Relaxed surfaces of Sn (P43212)

Miller indices refer to the conventional cell with roughly a = 6.8 Å, c = 8.1 Å. A slab's termination, or an adsorbate's site, needn't be the most stable one. Unless it was free, the lattice is the bulk crystal's, which may come from another functional.

A (111) slab (Sn72), relaxed in r2SCAN+rVV10 with the first 30 atoms held:
72
Lattice="9.6236 0 0 0 18.4068 0 0 0 26.7688" pbc="T T F"
Sn 8.705 8.178 11.242
Sn 3.893 17.382 11.242
Sn 3.904 3.328 11.334
Sn 8.716 12.531 11.334
Sn 3.893 7.681 11.425
Sn 8.705 16.885 11.425
Sn 0 5.475 11.585
Sn 4.812 14.678 11.585
Sn 5.73 2.039 13.121
Sn 7.426 4.38 13.056
Sn 0.919 11.243 13.121
Sn 2.614 13.583 13.056
Sn 2.198 4.659 13.228
Sn 7.01 13.863 13.228
Sn 5.72 6.672 13.384
Sn 0.908 15.875 13.384
Sn 2.198 8.684 13.541
Sn 7.01 17.888 13.541
Sn 0.919 2.101 13.648
Sn 5.73 11.304 13.648
Sn 7.426 8.964 13.713
Sn 2.614 18.167 13.713
Sn 0 7.869 15.184
Sn 4.812 17.073 15.184
Sn 3.893 5.663 15.344
Sn 8.705 14.866 15.344
Sn 8.716 0.812 15.435
Sn 3.904 10.016 15.435
Sn 8.705 5.165 15.527
Sn 3.893 14.369 15.527
Sn 4.679 16.127 7.217
Sn 7.679 9.227 7.542
Sn 0.355 2.052 7.768
Sn 4.526 9.209 7.876
Sn 9.519 17.552 8.277
Sn 2.531 7.178 8.911
Sn 5.173 13.625 8.897
Sn 2.37 16.258 9.002
Sn 0.627 9.385 9.093
Sn 2.766 11.431 9.124
Sn 7.443 15.675 9.111
Sn 5.72 18.225 9.085
Sn 7.474 2.122 9.316
Sn 1.61 4.412 9.442
Sn 2.807 1.25 9.476
Sn 6.878 11.28 9.487
Sn 6.422 7.437 9.654
Sn 6.257 4.573 10.216
Sn 1.433 13.814 10.245
Sn 0.072 1.231 10.935
Sn 4.597 10.483 11.123
Sn 4.597 2.861 15.646
Sn 0.072 12.112 15.834
Sn 1.433 17.936 16.524
Sn 6.257 8.771 16.553
Sn 6.422 5.907 17.115
Sn 6.878 2.064 17.282
Sn 1.61 8.932 17.327
Sn 2.807 12.094 17.293
Sn 7.474 11.222 17.453
Sn 2.766 1.913 17.644
Sn 0.627 3.959 17.676
Sn 5.72 13.526 17.684
Sn 7.443 16.076 17.658
Sn 2.37 15.493 17.767
Sn 2.531 6.166 17.858
Sn 5.173 18.126 17.872
Sn 9.519 14.199 18.492
Sn 4.526 4.134 18.893
Sn 0.355 11.292 19.001
Sn 7.679 4.117 19.227
Sn 4.679 15.623 19.552

A (310) slab (Sn60), relaxed in r2SCAN+rVV10 with the first 24 atoms held:
60
Lattice="7.8453 0 0 0 21.5191 0 0 0 24.7169" pbc="T T F"
Sn 3.923 2.558 10.47
Sn 1.797 17.563 10.686
Sn 3.759 10.163 10.935
Sn 5.884 12.099 10.876
Sn 2.125 6.617 11.058
Sn 4.087 21.295 11.121
Sn 0.164 4.528 11.444
Sn 6.048 19.206 11.507
Sn 7.681 15.66 11.63
Sn 1.961 13.724 11.689
Sn 5.72 8.26 11.879
Sn 0 1.746 12.095
Sn 3.923 17.621 12.622
Sn 1.797 11.107 12.837
Sn 5.884 5.644 13.028
Sn 3.759 3.707 13.087
Sn 2.125 0.161 13.21
Sn 4.087 14.839 13.273
Sn 0.164 19.592 13.596
Sn 6.048 12.75 13.659
Sn 1.961 7.268 13.84
Sn 7.681 9.205 13.782
Sn 5.72 1.804 14.031
Sn 0 16.809 14.246
Sn 0.132 7.113 7.291
Sn 6.657 9.668 7.519
Sn 0.837 18.067 7.491
Sn 3.77 9.025 8.212
Sn 4.96 21.374 8.179
Sn 2.782 5.943 8.267
Sn 0.484 15.337 8.549
Sn 3.829 16.707 8.616
Sn 6.029 18.694 8.628
Sn 2.631 13.304 8.823
Sn 1.361 3.102 8.945
Sn 6.184 3.913 9.086
Sn 5.664 6.81 9.083
Sn 0.35 11.415 9.335
Sn 7.595 0.62 9.414
Sn 1.887 20.18 9.393
Sn 5.673 14.74 9.725
Sn 0.25 8.563 10.055
Sn 4.173 10.804 14.662
Sn 1.75 4.627 14.992
Sn 3.672 18.747 15.303
Sn 5.81 20.706 15.324
Sn 4.272 7.953 15.381
Sn 1.742 12.557 15.634
Sn 2.261 15.454 15.631
Sn 5.284 16.265 15.771
Sn 6.554 6.063 15.894
Sn 2.106 0.674 16.089
Sn 7.752 2.66 16.1
Sn 4.406 4.031 16.168
Sn 6.705 13.424 16.45
Sn 7.693 10.342 16.505
Sn 1.037 19.512 16.538
Sn 4.76 1.3 17.226
Sn 2.734 9.699 17.198
Sn 4.055 12.254 17.426

A (310) slab (Sn60), relaxed in r2SCAN+rVV10 with the first 24 atoms held:
60
Lattice="7.8453 0 0 0 21.5191 0 0 0 24.7169" pbc="T T F"
Sn 3.923 2.558 10.47
Sn 1.797 17.563 10.686
Sn 3.759 10.163 10.935
Sn 5.884 12.099 10.876
Sn 2.125 6.617 11.058
Sn 4.087 21.295 11.121
Sn 0.164 4.528 11.444
Sn 6.048 19.206 11.507
Sn 7.681 15.66 11.63
Sn 1.961 13.724 11.689
Sn 5.72 8.26 11.879
Sn 0 1.746 12.095
Sn 3.923 17.621 12.622
Sn 1.797 11.107 12.837
Sn 5.884 5.644 13.028
Sn 3.759 3.707 13.087
Sn 2.125 0.161 13.21
Sn 4.087 14.839 13.273
Sn 0.164 19.592 13.596
Sn 6.048 12.75 13.659
Sn 1.961 7.268 13.84
Sn 7.681 9.205 13.782
Sn 5.72 1.804 14.031
Sn 0 16.809 14.246
Sn 0.082 7.081 7.293
Sn 6.639 9.663 7.511
Sn 0.876 18.102 7.482
Sn 3.737 9.092 8.178
Sn 4.972 21.39 8.166
Sn 2.757 5.988 8.257
Sn 0.565 15.359 8.561
Sn 3.863 16.727 8.635
Sn 6.06 18.716 8.621
Sn 2.684 13.279 8.855
Sn 1.364 3.137 8.972
Sn 6.168 3.976 9.09
Sn 5.604 6.872 9.092
Sn 0.348 11.41 9.322
Sn 7.569 0.651 9.405
Sn 1.857 20.194 9.421
Sn 5.703 14.743 9.694
Sn 0.253 8.558 10.039
Sn 4.175 10.809 14.678
Sn 1.781 4.625 15.023
Sn 3.646 18.716 15.312
Sn 5.78 20.693 15.296
Sn 4.27 7.957 15.395
Sn 1.681 12.495 15.625
Sn 2.245 15.392 15.627
Sn 5.287 16.231 15.744
Sn 6.606 6.088 15.862
Sn 2.137 0.651 16.096
Sn 7.786 2.64 16.082
Sn 4.488 4.008 16.156
Sn 7.66 10.275 16.539
Sn 6.679 13.379 16.46
Sn 1.049 19.496 16.551
Sn 4.798 1.265 17.235
Sn 2.717 9.704 17.206
Sn 4.004 12.286 17.424

A (110) slab (Sn72), relaxed in r2SCAN+rVV10 with the first 32 atoms held:
72
Lattice="7.8453 0 0 0 19.2472 0 0 0 28.7154" pbc="T T F"
Sn 1.797 3.893 11.952
Sn 6.048 5.73 11.952
Sn 1.797 13.517 11.952
Sn 6.048 15.354 11.952
Sn 5.72 0.919 12.368
Sn 2.125 8.705 12.368
Sn 5.72 10.542 12.368
Sn 2.125 18.329 12.368
Sn 7.681 2.614 13.647
Sn 0.164 7.01 13.647
Sn 7.681 12.238 13.647
Sn 0.164 16.633 13.647
Sn 3.923 4.812 13.658
Sn 3.923 14.435 13.658
Sn 1.961 0.908 14.566
Sn 5.884 8.716 14.566
Sn 1.961 10.532 14.566
Sn 5.884 18.339 14.566
Sn 4.087 2.614 15.484
Sn 0 4.812 15.474
Sn 3.759 7.01 15.484
Sn 4.087 12.238 15.484
Sn 0 14.435 15.474
Sn 3.759 16.633 15.484
Sn 6.048 0.919 16.764
Sn 1.797 8.705 16.764
Sn 6.048 10.542 16.764
Sn 1.797 18.329 16.764
Sn 2.125 3.893 17.18
Sn 5.72 5.73 17.18
Sn 2.125 13.517 17.18
Sn 5.72 15.354 17.18
Sn 1.917 17.68 7.22
Sn 6.984 19.245 7.651
Sn 2.936 3.268 7.827
Sn 5.028 6.399 7.789
Sn 4.828 15.797 7.804
Sn 3.101 13.143 7.854
Sn 4.057 0.001 8.634
Sn 0.276 2.429 8.816
Sn 5.124 9.454 8.932
Sn 7.439 6.976 9.383
Sn 0.62 12.27 9.427
Sn 7.39 16.807 9.367
Sn 5.817 4.044 9.543
Sn 2.153 15.444 9.493
Sn 2.109 5.523 9.556
Sn 5.788 13.568 9.633
Sn 7.824 9.641 10.52
Sn 3.775 2.172 10.647
Sn 3.698 11.64 10.563
Sn 0.062 0.197 10.654
Sn 4.059 7.389 10.706
Sn 4.189 17.187 10.705
Sn 0.192 2.146 18.377
Sn 7.649 7.474 18.384
Sn 3.845 9.865 18.608
Sn 4.006 19.008 18.61
Sn 0.018 11.836 18.704
Sn 0.019 17.027 18.709
Sn 5.514 13.487 19.355
Sn 2.361 15.365 19.375
Sn 3.495 2.574 19.575
Sn 4.352 7.045 19.588
Sn 6.072 4.052 19.677
Sn 1.769 5.574 19.664
Sn 2.78 12.322 20.015
Sn 5.105 16.55 20.001
Sn 1.368 0.167 20.227
Sn 6.478 9.467 20.219
Sn 0.929 3.103 21.26
Sn 6.883 6.54 21.271

A (110) slab (Sn72), relaxed in r2SCAN+rVV10 with the first 32 atoms held:
72
Lattice="7.8453 0 0 0 19.2472 0 0 0 28.7154" pbc="T T F"
Sn 1.797 3.893 11.952
Sn 6.048 5.73 11.952
Sn 1.797 13.517 11.952
Sn 6.048 15.354 11.952
Sn 5.72 0.919 12.368
Sn 2.125 8.705 12.368
Sn 5.72 10.542 12.368
Sn 2.125 18.329 12.368
Sn 7.681 2.614 13.647
Sn 0.164 7.01 13.647
Sn 7.681 12.238 13.647
Sn 0.164 16.633 13.647
Sn 3.923 4.812 13.658
Sn 3.923 14.435 13.658
Sn 1.961 0.908 14.566
Sn 5.884 8.716 14.566
Sn 1.961 10.532 14.566
Sn 5.884 18.339 14.566
Sn 4.087 2.614 15.484
Sn 0 4.812 15.474
Sn 3.759 7.01 15.484
Sn 4.087 12.238 15.484
Sn 0 14.435 15.474
Sn 3.759 16.633 15.484
Sn 6.048 0.919 16.764
Sn 1.797 8.705 16.764
Sn 6.048 10.542 16.764
Sn 1.797 18.329 16.764
Sn 2.125 3.893 17.18
Sn 5.72 5.73 17.18
Sn 2.125 13.517 17.18
Sn 5.72 15.354 17.18
Sn 1.957 17.677 7.256
Sn 6.984 0 7.623
Sn 2.935 3.283 7.833
Sn 4.979 6.355 7.816
Sn 4.775 15.772 7.813
Sn 3.082 13.11 7.885
Sn 4.086 0.014 8.642
Sn 0.279 2.418 8.815
Sn 5.121 9.456 8.942
Sn 7.374 16.798 9.336
Sn 7.413 6.973 9.401
Sn 0.572 12.295 9.416
Sn 2.139 15.434 9.523
Sn 5.815 4.02 9.561
Sn 2.094 5.532 9.556
Sn 5.742 13.554 9.661
Sn 7.83 9.65 10.522
Sn 0.051 0.172 10.646
Sn 3.761 2.165 10.646
Sn 3.658 11.605 10.592
Sn 4.057 7.389 10.711
Sn 4.195 17.191 10.707
Sn 0.181 2.162 18.396
Sn 7.66 7.462 18.399
Sn 3.855 9.838 18.615
Sn 3.997 19.039 18.611
Sn 0.03 11.827 18.683
Sn 0.005 17.028 18.683
Sn 5.553 13.502 19.389
Sn 2.318 15.347 19.403
Sn 3.515 2.58 19.614
Sn 6.078 4.059 19.648
Sn 1.762 5.571 19.642
Sn 4.33 7.045 19.613
Sn 2.83 12.336 20.028
Sn 5.052 16.532 20.003
Sn 1.338 0.151 20.212
Sn 6.515 9.479 20.219
Sn 1.023 3.125 21.292
Sn 6.795 6.522 21.304

A (211) slab (Sn48), relaxed in r2SCAN+rVV10 with the first 23 atoms held:
48
Lattice="10.3854 0 0 -1.4677 12.3292 0 0 0 27.2946" pbc="T T F"
Sn 7.494 1.267 11.392
Sn -0.031 1.683 11.469
Sn 3.432 3.488 11.479
Sn 0.279 9.406 11.643
Sn 6.254 3.803 11.939
Sn 7.843 9.705 12.112
Sn 4.038 11.748 12.3
Sn 2.143 5.906 12.401
Sn 9.669 5.815 12.815
Sn 6.102 7.678 13.139
Sn 3.535 1.254 13.311
Sn -0.327 3.178 13.892
Sn 1.568 9.31 14.229
Sn 4.428 9.725 14.307
Sn 7.891 11.531 14.317
Sn 6.205 5.119 14.48
Sn 0.327 11.846 14.776
Sn 3.384 5.419 14.95
Sn -0.421 7.462 15.137
Sn 8.07 1.62 15.239
Sn 5.21 1.529 15.652
Sn 1.643 3.392 15.977
Sn 7.994 9.296 16.148
Sn 0.517 1.719 7.578
Sn 1.771 10.71 8.117
Sn 7.972 7.485 8.219
Sn 8.856 0.144 8.988
Sn 3.196 1.49 9.009
Sn 0.357 8.235 8.959
Sn 4.809 5.097 9.059
Sn 1.916 5.776 9.226
Sn -0.19 3.798 9.451
Sn 6.641 9.757 9.506
Sn 3.797 9.988 10.045
Sn -0.165 11.884 10.184
Sn 8.056 5.531 10.393
Sn 4.26 7.305 10.921
Sn 4.311 11.196 16.735
Sn 2.234 7.42 16.83
Sn 5.827 7.574 16.913
Sn 7.522 5.184 17.143
Sn 0.055 5.452 17.327
Sn 1.807 0.901 17.469
Sn 1.493 10.395 17.461
Sn 9.234 0.973 17.857
Sn 6.696 2.54 18.068
Sn 6.68 10.633 18.502
Sn 4.155 9.064 18.929

A (001) slab (Sn24), relaxed in r2SCAN+rVV10 with the first 10 atoms held:
24
Lattice="6.8049 0 0 0 6.8049 0 0 0 28.3372" pbc="T T F"
Sn 6.163 6.163 11.227
Sn 5.9 2.204 11.39
Sn 2.498 1.199 13.024
Sn 2.76 4.044 13.188
Sn 5.606 4.307 13.352
Sn 4.601 0.905 14.985
Sn 0.642 0.642 15.149
Sn 0.905 4.601 15.313
Sn 4.307 5.606 16.947
Sn 4.044 2.76 17.111
Sn 0.837 0.899 6.962
Sn 4.304 0.865 6.972
Sn 0.722 5.348 8.628
Sn 4.415 5.531 8.948
Sn 4.037 2.666 9.234
Sn 1.144 2.559 9.348
Sn 2.376 5.896 11.068
Sn 1.027 2.494 17.269
Sn 2.258 5.961 18.989
Sn 6.17 6.068 19.103
Sn 5.793 2.129 19.39
Sn 2.68 1.946 19.709
Sn 2.566 4.301 21.375
Sn 5.903 4.267 21.365
